Relaxed crystal structures

ScPtCu (Pnma), relaxed in r2SCAN:
{"group": "Pnma", "cell": {"a": 6.637, "b": 3.796, "c": 7.863}, "sites": [["Sc", "4c", 0.0531, 0.25, 0.6875], ["Cu", "4c", 0.121, 0.25, 0.0642], ["Pt", "4c", 0.2366, 0.25, 0.3781]]}

PtCuAl (P-3m1), relaxed in r2SCAN:
{"group": "P-3m1", "cell": {"a": 4.252, "c": 5.224}, "sites": [["Cu", "1a", 0, 0, 0], ["Cu", "1b", 0, 0, 0.5], ["Pt", "2d", "1/3", "2/3", 0.2034], ["Al", "2d", "1/3", "2/3", 0.6917]]}

ScPtCu (P4/nmm), relaxed in r2SCAN:
{"group": "P4/nmm", "origin": 2, "cell": {"a": 3.805, "c": 6.871}, "sites": [["Cu", "2a", 0.75, 0.25, 0], ["Pt", "2c", 0.25, 0.25, 0.2566], ["Sc", "2c", 0.25, 0.25, 0.6518]]}

PtCuAl (P4/nmm), relaxed in r2SCAN:
{"group": "P4/nmm", "origin": 2, "cell": {"a": 3.628, "c": 6.327}, "sites": [["Cu", "2a", 0.75, 0.25, 0], ["Pt", "2c", 0.25, 0.25, 0.3331], ["Al", "2c", 0.25, 0.25, 0.7212]]}

PtAl (Fm-3m), relaxed in r2SCAN:
{"group": "Fm-3m", "cell": {"a": 5.096}, "sites": [["Pt", "4a", 0, 0, 0], ["Al", "4b", 0.5, 0.5, 0.5]]}

RhCuAl (P4mm), relaxed in r2SCAN:
{"group": "P4mm", "cell": {"a": 2.967, "c": 17.306}, "sites": [["Al", "1a", 0, 0, 0], ["Rh", "1b", 0.5, 0.5, 0.0859], ["Al", "1a", 0, 0, 0.173], ["Rh", "1b", 0.5, 0.5, 0.2591], ["Al", "1a", 0, 0, 0.3472], ["Rh", "1b", 0.5, 0.5, 0.431], ["Al", "1a", 0, 0, 0.5222], ["Rh", "1b", 0.5, 0.5, 0.602], ["Cu", "1a", 0, 0, 0.6918], ["Cu", "1b", 0.5, 0.5, 0.7651], ["Cu", "1a", 0, 0, 0.8425], ["Cu", "1b", 0.5, 0.5, 0.9187]]}

RhCuAl (P2/m), relaxed in r2SCAN:
{"group": "P2/m", "cell": {"a": 4.182, "b": 2.918, "c": 12.64, "beta": 96.21}, "sites": [["Rh", "2m", 0.277, 0, 0.0828], ["Al", "2n", 0.7776, 0.5, 0.0863], ["Rh", "2m", 0.8304, 0, 0.2511], ["Al", "2n", 0.3306, 0.5, 0.2548], ["Cu", "2m", 0.2831, 0, 0.4199], ["Cu", "2n", 0.777, 0.5, 0.4234]]}

PtCuAl (P2/m), relaxed in r2SCAN:
{"group": "P2/m", "cell": {"a": 4.434, "b": 2.794, "c": 13.307, "beta": 100.92}, "sites": [["Pt", "2m", 0.2523, 0, 0.0941], ["Al", "2n", 0.7509, 0.5, 0.0816], ["Pt", "2m", 0.8365, 0, 0.25], ["Al", "2n", 0.3412, 0.5, 0.2686], ["Cu", "2m", 0.2723, 0, 0.4262], ["Cu", "2n", 0.775, 0.5, 0.4226]]}

HfPtCu (P4/nmm), relaxed in r2SCAN:
{"group": "P4/nmm", "origin": 2, "cell": {"a": 3.772, "c": 6.991}, "sites": [["Cu", "2a", 0.75, 0.25, 0], ["Pt", "2c", 0.25, 0.25, 0.2711], ["Hf", "2c", 0.25, 0.25, 0.663]]}

HfPtCu (Cmcm), relaxed in r2SCAN:
{"group": "Cmcm", "cell": {"a": 4.27, "b": 9.018, "c": 5.122}, "sites": [["Cu", "4a", 0, 0, 0], ["Hf", "4c", 0, 0.2885, 0.25], ["Pt", "4c", 0, 0.603, 0.25]]}

ScPtCu (Cmcm), relaxed in r2SCAN:
{"group": "Cmcm", "cell": {"a": 4.209, "b": 9.086, "c": 5.139}, "sites": [["Cu", "4a", 0, 0, 0], ["Sc", "4c", 0, 0.2905, 0.25], ["Pt", "4c", 0, 0.5985, 0.25]]}

PtCuAl (P63/mmc), relaxed in r2SCAN:
{"group": "P6_3/mmc", "cell": {"a": 4.276, "c": 5.236}, "sites": [["Pt", "2c", "1/3", "2/3", 0.25], ["Cu", "2a", 0, 0, 0], ["Al", "2d", "1/3", "2/3", 0.75]]}

ScPtCu (Cmcm), relaxed in PBEsol:
{"group": "Cmcm", "cell": {"a": 4.199, "b": 9, "c": 5.09}, "sites": [["Cu", "4a", 0, 0, 0], ["Sc", "4c", 0, 0.2902, 0.25], ["Pt", "4c", 0, 0.5977, 0.25]]}

ScPtCu (Pmma), relaxed in r2SCAN:
{"group": "Pmma", "cell": {"a": 3.843, "b": 3.665, "c": 14.05}, "sites": [["Sc", "2e", 0.25, 0, 0.1158], ["Pt", "2f", 0.25, 0.5, 0.9299], ["Pt", "2e", 0.25, 0, 0.3106], ["Sc", "2f", 0.25, 0.5, 0.7318], ["Cu", "2e", 0.25, 0, 0.5601], ["Cu", "2f", 0.25, 0.5, 0.4416]]}

ScPtCu (P-62m), relaxed in r2SCAN:
{"group": "P-62m", "cell": {"a": 6.886, "c": 3.641}, "sites": [["Sc", "3g", 0.6024, 0, 0.5], ["Cu", "3f", 0.2565, 0, 0], ["Pt", "2c", "1/3", "2/3", 0], ["Pt", "1b", 0, 0, 0.5]]}
